Relaxed point defects in Sr2Al2O5 (Ima2)

Each is one defect in a periodic cell, named by the atoms that it adds and removes. Nearby atoms may have rearranged, and its site needn't be the most stable one. Unless it was free, the lattice is the bulk crystal's, which may come from another functional.

One interstitial B atom (Al20BO50Sr20, charge +3), loosely relaxed in r2SCAN:
91
Lattice="-7.4335 2.7735 8.1345 7.4335 2.7735 8.1345 -7.4335 8.3206 -2.7115" pbc="T T T"
Sr -5.822 5.478 0.018
Al -7.385 8.276 0.039
O -5.375 8.622 -0.006
O -2.359 3.497 0.239
B -1.776 4.144 1.304
O -0.12 1.49 1.368
O -7.333 6.946 1.38
O -7.409 9.681 1.456
O -3.663 7.224 1.685
O -2.531 4.759 2.264
O -5.483 5.309 2.679
Al -3.849 5.859 2.733
Sr -5.704 8.329 2.676
Sr -1.666 8.393 2.682
Sr -9.088 8.263 2.85
Sr -1.749 2.455 3.176
O 0.152 4.189 4.014
O -0.141 6.904 4.033
O -7.289 6.956 4.12
O -7.407 9.715 4.076
O -3.585 6.467 4.343
O -11.218 10.081 4.461
O -5.221 8.553 5.304
O 2.191 2.523 5.434
O -5.442 3.021 5.376
O -2.259 3.16 5.427
Sr -5.727 5.449 5.367
O -9.755 7.946 5.355
Al -7.086 8.348 5.354
Al -0.032 8.322 5.417
O -2.049 8.576 5.352
Al 0.307 2.75 5.488
Al 3.796 3.243 5.543
Sr -1.616 5.452 5.501
Sr 1.716 5.644 5.509
Al -3.623 7.837 5.471
Al -11.304 8.694 5.504
Sr -1.675 11.025 5.477
Sr -13.211 11.083 5.47
Sr -5.644 11.098 5.456
Al -3.814 2.415 5.575
O -7.333 9.714 6.682
O 0.182 4.122 6.762
O -7.566 4.164 6.807
O -7.262 6.917 6.845
O -0.125 6.944 6.789
O 0.084 9.722 6.804
O 3.874 4.048 7.108
O -3.7 7.207 7.093
O -11.321 9.371 7.107
Sr -9.097 8.66 7.705
Sr -1.636 2.823 8.049
Al -7.193 5.423 8.049
O -9.554 11.29 7.98
O -2.068 5.221 8.093
O 1.996 5.818 8.13
Sr -5.695 8.367 8.125
O -5.333 10.779 8.121
O -2.069 10.863 8.139
Al -7.284 11.121 8.112
O -5.354 5.291 8.156
Al 0.012 5.553 8.165
Al -3.675 5.903 8.247
Sr -1.686 8.379 8.161
Al -11.199 10.707 8.217
Al 3.61 5.245 8.336
Al -3.727 11.441 8.288
O 0.157 4.145 9.488
O -0.154 6.909 9.503
O -7.836 6.97 9.511
O -7.529 9.655 9.476
O -7.327 12.437 9.473
O 3.701 4.457 9.867
O -3.703 6.575 9.854
O -3.7 12.151 9.882
O -5.35 8.554 10.721
Sr -1.671 5.434 10.837
Al -0.025 8.305 10.835
O -2.085 8.632 10.787
Sr -5.733 5.472 10.871
Sr 1.644 5.623 10.886
Al -3.683 7.938 10.944
Al -7.181 8.438 10.915
Sr -5.761 11.114 10.881
O -0.145 6.945 12.215
O -7.362 12.505 12.203
O -3.724 7.346 12.565
O -2.068 5.276 13.501
O -5.487 10.84 13.466
Al -0.038 5.549 13.555
Sr -1.655 8.418 13.55

One interstitial B atom (Al20BO50Sr20, charge +1), loosely relaxed in r2SCAN:
91
Lattice="-7.4335 2.7735 8.1345 7.4335 2.7735 8.1345 -7.4335 8.3206 -2.7115" pbc="T T T"
O -2.258 3.169 -0.007
Al -7.121 8.294 0.025
Sr -5.728 5.479 0.052
O -5.223 8.524 0.112
O 0.087 1.335 1.33
O -7.436 9.677 1.287
O -7.3 6.973 1.35
O -3.485 6.78 1.566
Sr -1.523 2.607 2.476
Sr -9.119 8.332 2.601
O -5.546 5.3 2.742
Sr -1.714 8.306 2.751
Sr -5.725 8.356 2.821
Al -3.909 5.792 2.91
O -2.715 4.558 3.358
O 0.312 4.21 3.967
O -0.067 6.879 4.029
O -7.541 9.754 3.998
O -7.351 6.967 4.079
O -3.732 6.798 4.287
O -11.113 10.217 4.363
B -2.901 3.747 4.479
O -1.823 3.116 5.062
Al 0.141 2.824 5.319
O -9.528 8.098 5.269
O 2.099 2.499 5.353
Sr -5.802 5.424 5.382
Al -7.569 8.348 5.358
Al 0.023 8.373 5.429
O -2.007 8.544 5.429
Al -11.144 8.78 5.407
O -5.238 8.769 5.378
Al -4.094 2.444 5.467
O -5.762 2.852 5.455
Sr -1.592 5.737 5.528
Sr 1.728 5.66 5.465
Al -3.683 8.019 5.528
Sr -1.698 11.032 5.509
Al 3.705 3.184 5.553
O 0.108 4.204 6.709
O -7.601 9.698 6.729
O -7.621 4.197 6.824
O -7.305 6.948 6.75
O -0.03 7.015 6.782
O 0.194 9.725 6.819
O -11.167 9.348 7.036
O -3.708 7.298 7.109
O 3.694 3.834 7.17
O -5.299 5.244 8.011
O -2.085 5.289 8.018
Sr -5.747 8.45 8.009
O -2.346 10.745 8.017
Sr -5.788 2.776 8.077
Sr 1.623 2.774 8.136
Sr -1.655 2.871 8.074
Al -7.209 5.545 8.077
Al 0.024 5.578 8.144
O 2.005 5.817 8.096
Sr -9.092 8.259 8.094
Sr -1.656 8.435 8.143
O -5.523 10.893 8.09
Al -7.509 11.098 8.107
O -9.525 11.321 8.091
Al -3.696 5.953 8.205
Al 3.625 5.182 8.289
Al -11.075 10.56 8.25
Al -3.885 11.502 8.264
O 0.041 4.19 9.464
O -7.247 6.902 9.454
O -0.151 6.931 9.486
O -7.578 9.615 9.514
O -7.48 12.419 9.474
O -3.697 6.583 9.834
O 3.616 4.569 9.916
O -3.834 12.106 9.91
O -5.24 8.676 10.698
Sr -1.703 5.471 10.839
Al -7.056 8.313 10.81
O -2.062 8.644 10.763
Sr -5.878 11.088 10.821
Sr -5.641 5.449 10.853
Sr 1.554 5.594 10.897
Al -3.657 7.955 10.93
Al -0.081 8.339 10.854
O -0.247 6.953 12.22
O -7.459 12.464 12.243
O -3.712 7.301 12.554
O -5.331 10.885 13.37
O -2.145 5.226 13.535
Al -0.17 5.517 13.571
Sr -1.711 8.409 13.623

One interstitial B atom (Al20BO50Sr20, charge -1), loosely relaxed in r2SCAN:
91
Lattice="-7.4335 2.7735 8.1345 7.4335 2.7735 8.1345 -7.4335 8.3206 -2.7115" pbc="T T T"
O -2.138 3.143 -0.071
O -5.315 8.562 -0.104
Sr -5.818 5.578 -0.034
Al -7.645 8.312 -0.021
O -7.444 6.961 1.303
O -7.543 9.67 1.307
O -0.267 1.38 1.355
O -11.153 9.603 1.693
O -3.718 7.238 1.76
O -5.518 5.467 2.56
O -1.92 5.467 2.562
Sr -5.801 8.291 2.62
Sr -1.636 8.292 2.616
Al -3.719 5.725 2.723
Sr -9.155 8.379 2.735
Sr -1.75 2.941 2.824
O 0.173 4.171 4.057
O -7.389 6.919 4.057
O -0.054 6.92 4.059
O -7.416 9.672 4.067
B -3.719 4.613 4.501
O -3.718 6.12 4.545
O -11.149 10.252 4.472
O -5.279 8.411 5.249
O 2.118 2.431 5.323
O -9.535 8.132 5.308
O -2.153 8.408 5.252
Al 0.065 2.723 5.406
Sr 1.726 5.656 5.385
Al -7.399 8.296 5.368
Al -0.07 8.294 5.369
Sr -5.678 10.946 5.398
Sr -1.765 10.95 5.397
Al -3.719 2.727 5.547
O -5.617 2.882 5.487
O -1.821 2.882 5.484
Al 3.712 3.142 5.488
Al -3.718 7.702 5.515
Al -11.144 8.823 5.508
Sr -5.956 5.401 5.574
Sr -1.482 5.397 5.574
O -7.416 9.679 6.743
O -0.025 9.678 6.741
O -7.717 4.16 6.811
O 0.277 4.16 6.813
O -7.379 6.954 6.773
O -0.064 6.957 6.773
O 3.711 3.841 7.1
O -3.718 7.206 7.167
O -11.149 9.267 7.196
O -9.553 11.337 8.033
Sr -5.858 2.819 8.13
Sr -1.577 2.823 8.13
O -5.352 5.2 8.102
O -2.081 5.205 8.105
O 2.129 5.918 8.066
Sr -9.053 8.352 8.108
O -5.278 10.783 8.099
O -2.161 10.784 8.098
Al -7.23 11.086 8.115
Al 3.712 5.19 8.226
Al -7.656 5.543 8.164
Al 0.213 5.543 8.166
Al -3.718 5.819 8.243
Sr -5.737 8.299 8.167
Sr -1.704 8.3 8.174
Al -11.151 10.668 8.249
Al -3.72 11.559 8.282
O -7.427 9.735 9.439
O -7.328 12.445 9.444
O 0.261 4.156 9.492
O -7.343 6.899 9.472
O -0.098 6.902 9.475
O 3.714 4.506 9.811
O -3.72 6.526 9.857
Sr -5.8 5.422 10.787
Sr -1.64 5.424 10.791
Al -7.412 8.347 10.818
Al -0.019 8.347 10.817
O -5.315 8.627 10.757
O -2.138 8.637 10.757
Al -3.724 7.911 10.925
Sr -5.718 11.15 10.876
Sr 1.745 5.714 10.959
O -0.179 6.947 12.192
O -7.457 12.445 12.204
O -3.721 7.299 12.559
O -5.307 10.889 13.436
O -2.126 5.205 13.459
Al -0.069 5.496 13.542
Sr -1.736 8.428 13.515

One interstitial B atom (Al20BO50Sr20, charge -3), loosely relaxed in r2SCAN:
91
Lattice="-7.4335 2.7735 8.1345 7.4335 2.7735 8.1345 -7.4335 8.3206 -2.7115" pbc="T T T"
O -1.82 2.846 0.035
Al -7.394 8.327 0.031
O -5.335 8.64 0.049
Sr -5.727 5.435 0.087
O -7.372 6.981 1.345
O -0.002 1.353 1.411
B -3.718 4.136 1.49
O -3.718 7.337 1.821
Sr -1.654 2.87 2.726
Al -7.494 5.602 2.725
Al -3.719 5.749 2.723
Sr -9.162 8.32 2.675
O -5.645 5.496 2.783
O -1.792 5.494 2.782
Sr -5.78 8.307 2.789
Sr -1.656 8.307 2.788
O -0.103 1.404 4.117
O 0.196 4.159 4.115
O -7.487 6.973 4.102
O 0.05 6.972 4.101
O -7.64 9.707 4.099
O -11.152 9.864 4.223
O -3.718 6.467 4.426
O -5.306 8.618 5.325
O -2.125 8.615 5.326
Al -3.718 2.438 5.416
O -5.348 3.079 5.377
O -2.088 3.078 5.377
Sr -5.814 5.521 5.372
Sr -1.622 5.52 5.371
Al -7.586 8.311 5.433
Al 0.146 8.311 5.433
O 2.127 2.457 5.54
Al -0.044 2.767 5.465
Sr 1.728 5.537 5.536
Al -3.717 7.893 5.465
O -9.562 8.003 5.468
Al -11.152 8.705 5.541
Sr -5.75 11.102 5.457
Sr -1.686 11.102 5.457
Al 3.715 3.2 5.553
O 3.715 4.452 6.749
O -7.471 4.103 6.792
O 0.035 4.103 6.792
O -7.325 6.944 6.774
O -0.112 6.944 6.775
O -7.594 9.69 6.782
O 0.156 9.691 6.782
O -11.152 9.611 7.013
O -3.718 7.318 7.115
O -5.312 5.225 8.023
O -2.125 5.224 8.023
Sr -5.784 8.378 8.095
Sr -1.652 8.378 8.095
Al -3.718 11.409 8.099
Sr -5.7 2.81 8.181
Sr -1.737 2.81 8.181
Al -7.408 5.509 8.158
Al -0.027 5.509 8.158
O 1.818 5.62 8.17
Al -3.718 5.93 8.165
Sr -9.144 8.208 8.223
O -5.375 10.789 8.155
O -2.062 10.789 8.155
Al -7.474 11.101 8.165
O -9.536 11.414 8.183
Al 3.716 5.322 8.336
Al -11.152 10.74 8.337
O 3.715 3.778 9.248
O -0.001 4.127 9.545
O -7.217 6.927 9.515
O -0.218 6.927 9.515
O -7.498 9.754 9.479
O -3.719 12.331 9.58
O -3.719 6.616 9.741
O -5.296 8.668 10.768
O -2.14 8.668 10.767
Sr -5.708 11.094 10.81
Sr -5.711 5.519 10.928
Sr -1.725 5.519 10.927
Sr 1.651 5.644 10.861
Al -3.718 7.936 10.866
Al -7.375 8.375 10.859
O -0.198 6.932 12.249
O -7.23 12.481 12.233
O 0.1 4.178 12.252
O -3.718 7.007 12.305
Al 0.041 5.541 13.599
O -5.309 10.777 13.602
O -2.13 5.231 13.675
Sr -1.731 8.309 13.671

One interstitial B atom (Al20BO50Sr20, charge -2, atomic moments summing to 0.5 μB), loosely relaxed in r2SCAN:
91
Lattice="-7.4335 2.7735 8.1345 7.4335 2.7735 8.1345 -7.4335 8.3206 -2.7115" pbc="T T T"
O -5.311 8.571 -0.088
O -2.119 3.101 -0.045
Sr -5.754 5.527 0.022
Al -7.428 8.318 -0.006
O -0.124 1.393 1.344
O -7.364 6.959 1.333
O -7.46 9.666 1.313
O -3.719 6.981 1.561
O -5.561 5.419 2.649
Sr -1.656 2.859 2.73
O -1.882 5.416 2.654
Al -7.443 5.561 2.702
Sr -5.671 8.247 2.727
Sr -1.769 8.248 2.728
Sr -9.064 8.338 2.72
Al -3.722 5.711 2.862
O 0.187 4.164 4.062
O -7.327 6.935 4.094
O -0.113 6.936 4.094
O -7.4 9.682 4.089
B -3.721 4.07 4.153
O -3.721 6.903 4.199
O -11.153 10.214 4.442
O 2.135 2.435 5.342
O -9.548 8.078 5.275
Al 0.07 2.716 5.41
O -5.619 2.817 5.446
Sr -5.772 5.417 5.429
Sr -1.667 5.414 5.43
Sr 1.673 5.656 5.42
Al -7.352 8.33 5.419
Al -0.087 8.33 5.418
Al -11.153 8.767 5.44
Al -3.716 2.515 5.474
O -1.814 2.812 5.451
Al 3.714 3.161 5.525
Al -3.719 7.969 5.542
O -5.344 8.626 5.482
O -2.095 8.627 5.479
Sr -5.727 11.054 5.465
Sr -1.712 11.055 5.463
O -7.623 4.172 6.789
O 0.186 4.172 6.79
O -7.317 6.949 6.775
O -0.123 6.95 6.775
O -7.546 9.699 6.785
O 0.106 9.7 6.784
O 3.713 3.829 7.139
O -3.719 7.224 7.119
O -11.152 9.304 7.08
O -9.559 11.343 8.047
Sr -5.814 2.794 8.082
Sr -1.624 2.793 8.082
O -5.34 5.224 8.067
O -2.102 5.221 8.066
Al -7.446 5.552 8.12
Al 0.01 5.553 8.12
O 2.112 5.875 8.091
O -5.33 10.812 8.081
O -2.107 10.814 8.08
Al -7.45 11.091 8.13
Al -3.72 5.885 8.235
Sr -9.119 8.299 8.158
Sr -5.75 8.38 8.153
Sr -1.69 8.381 8.151
Al -11.152 10.631 8.196
Al 3.713 5.182 8.258
Al -3.719 11.486 8.295
O -7.411 12.439 9.448
O 0.117 4.166 9.479
O -7.289 6.906 9.467
O -0.152 6.906 9.466
O -7.511 9.732 9.47
O 3.713 4.469 9.842
O -3.719 6.569 9.854
O -3.718 12.076 9.937
Sr -5.756 5.457 10.837
Sr -1.684 5.457 10.837
Al -7.431 8.333 10.839
O -5.327 8.631 10.773
O -2.112 8.631 10.773
Sr 1.65 5.634 10.864
Sr -5.807 11.111 10.853
Al -3.72 7.948 10.951
O -0.193 6.937 12.196
O -7.469 12.457 12.221
O -3.719 7.317 12.582
O -5.323 10.849 13.409
O -2.141 5.208 13.477
Al -0.072 5.491 13.543
Sr -1.678 8.43 13.555

One interstitial B atom (Al20BO50Sr20, atomic moments summing to 0.5 μB), loosely relaxed in r2SCAN:
91
Lattice="-7.4335 2.7735 8.1345 7.4335 2.7735 8.1345 -7.4335 8.3206 -2.7115" pbc="T T T"
O -2.207 3.122 0.003
Sr -5.715 5.496 0.045
Al -7.133 8.3 0.016
O -5.231 8.535 0.087
O 0.042 1.337 1.342
O -7.294 6.973 1.347
O -7.437 9.671 1.29
O -3.497 6.769 1.506
Sr -1.59 2.623 2.559
Sr -9.107 8.326 2.622
O -5.526 5.306 2.742
Sr -1.74 8.296 2.76
Sr -5.719 8.36 2.81
Al -3.889 5.823 2.898
O -2.637 4.681 3.34
O 0.325 4.215 3.986
O -0.078 6.889 4.042
O -7.528 9.761 4.006
O -7.327 6.96 4.084
O -3.769 6.962 4.174
O -11.106 10.201 4.324
B -2.966 3.817 4.474
O -1.817 3.137 5.104
O 2.109 2.492 5.347
Al 0.098 2.839 5.325
O -9.522 8.083 5.268
Al -4.044 2.44 5.395
O -5.75 2.798 5.449
Sr -5.748 5.391 5.408
Al -7.503 8.351 5.373
Al 0.003 8.366 5.434
O -5.317 8.744 5.432
Al -11.135 8.781 5.376
Al 3.71 3.184 5.538
Sr -1.616 5.696 5.528
Sr 1.726 5.665 5.47
Al -3.721 8.036 5.525
O -2.042 8.57 5.458
Sr -1.699 11.04 5.521
O 0.135 4.222 6.737
O -7.617 9.704 6.739
O -7.61 4.183 6.819
O -7.31 6.941 6.766
O -0.024 7.02 6.791
O 0.194 9.727 6.812
O -11.163 9.374 6.996
O -3.732 7.259 7.079
O 3.7 3.828 7.155
Sr -1.664 2.884 8.041
Sr -5.76 8.42 8.044
O -2.352 10.696 8.017
Sr -5.779 2.776 8.052
Sr 1.631 2.783 8.146
O -5.327 5.248 8.064
O -2.057 5.322 8.069
Al -7.268 5.536 8.101
O 2.048 5.842 8.099
Sr -9.108 8.252 8.095
Sr -1.658 8.404 8.147
O -5.531 10.863 8.096
Al -7.512 11.099 8.103
O -9.533 11.346 8.073
Al 0.031 5.585 8.152
Al -3.702 5.932 8.198
Al -11.079 10.576 8.221
Al 3.653 5.166 8.283
Al -3.885 11.453 8.275
O 0.063 4.195 9.469
O -7.284 6.906 9.478
O -0.119 6.938 9.494
O -7.602 9.612 9.523
O -7.486 12.413 9.469
O -3.703 6.601 9.821
O 3.615 4.488 9.881
O -3.824 12.003 9.935
O -5.257 8.671 10.705
Sr -5.665 5.459 10.843
Sr -1.688 5.484 10.827
Al -7.089 8.313 10.827
O -2.056 8.634 10.769
Sr -5.885 11.094 10.83
Sr 1.602 5.595 10.914
Al -3.663 7.962 10.929
Al -0.042 8.338 10.856
O -0.219 6.947 12.218
O -7.479 12.456 12.248
O -3.708 7.313 12.554
O -5.326 10.883 13.368
O -2.141 5.227 13.517
Al -0.159 5.503 13.565
Sr -1.68 8.408 13.6

One interstitial B atom (Al20BO50Sr20, charge +2, atomic moments summing to 0.3 μB), loosely relaxed in r2SCAN:
91
Lattice="-7.4335 2.7735 8.1345 7.4335 2.7735 8.1345 -7.4335 8.3206 -2.7115" pbc="T T T"
Sr -5.816 5.467 0.022
O -5.335 8.648 -0.01
Al -7.404 8.282 0.059
O -2.359 3.501 0.326
O -0.088 1.526 1.349
B -1.756 4.158 1.376
O -7.281 6.936 1.402
O -7.368 9.716 1.456
O -3.664 7.187 1.652
O -2.506 4.756 2.349
O -5.458 5.249 2.691
Al -3.845 5.85 2.735
Sr -5.677 8.343 2.674
Sr -1.69 8.384 2.714
Sr -9.074 8.25 2.842
Sr -1.784 2.388 3.175
O 0.171 4.186 4.039
O -0.149 6.901 4.042
O -7.255 6.957 4.134
O -7.407 9.718 4.061
O -3.589 6.538 4.307
O -11.22 10.048 4.437
Al -7.062 8.36 5.344
O -5.217 8.596 5.297
O -5.469 2.975 5.366
O -2.328 3.19 5.401
Sr -5.695 5.43 5.369
O -9.784 7.895 5.351
Al -0.038 8.323 5.423
O -2.029 8.586 5.368
Al -3.838 2.371 5.546
O 2.208 2.533 5.459
Al 0.341 2.76 5.477
Al 3.798 3.268 5.531
Sr -1.635 5.46 5.495
Sr 1.718 5.639 5.514
Al -3.621 7.881 5.472
Al -11.314 8.674 5.491
Sr -13.216 11.062 5.472
Sr -1.693 11.052 5.511
O -7.356 9.7 6.66
O 0.178 4.121 6.762
O -7.563 4.159 6.796
O -0.128 6.939 6.799
O 0.096 9.72 6.815
O -7.232 6.913 6.869
O 3.901 4.138 7.046
O -3.716 7.125 7.019
O -11.306 9.372 7.085
Sr -9.082 8.613 7.699
Sr -1.641 2.816 8.017
Al -7.159 5.418 8.032
O -9.519 11.273 7.982
O -5.329 5.237 8.14
O -2.073 5.21 8.096
Sr -5.638 8.481 8.116
Al -7.386 11.16 8.126
Sr 1.793 2.815 8.219
Al -0.03 5.56 8.173
O 2.003 5.804 8.173
Al -3.679 5.892 8.224
Sr -1.724 8.432 8.162
Al -11.176 10.699 8.201
O -5.517 10.962 8.183
O -1.877 10.99 8.224
Al -3.718 11.247 8.269
Al 3.625 5.231 8.356
O 0.085 4.171 9.48
O -0.164 6.918 9.5
O -7.576 9.655 9.487
O -7.419 12.469 9.496
O -7.822 7.005 9.559
O 3.732 4.292 9.799
O -3.717 6.628 9.8
O -3.693 12.114 9.844
O -5.371 8.57 10.722
Sr -1.696 5.476 10.84
Al -0.001 8.283 10.835
O -2.046 8.62 10.811
Sr -5.791 11.12 10.844
Sr -5.737 5.496 10.855
Sr 1.661 5.522 10.89
Al -3.684 7.987 10.899
Al -7.199 8.433 10.915
O -0.134 6.94 12.211
O -7.374 12.501 12.212
O -3.732 7.325 12.5
O -2.084 5.278 13.516
Sr -1.646 8.395 13.534
O -5.502 10.833 13.471
Al -0.059 5.539 13.554
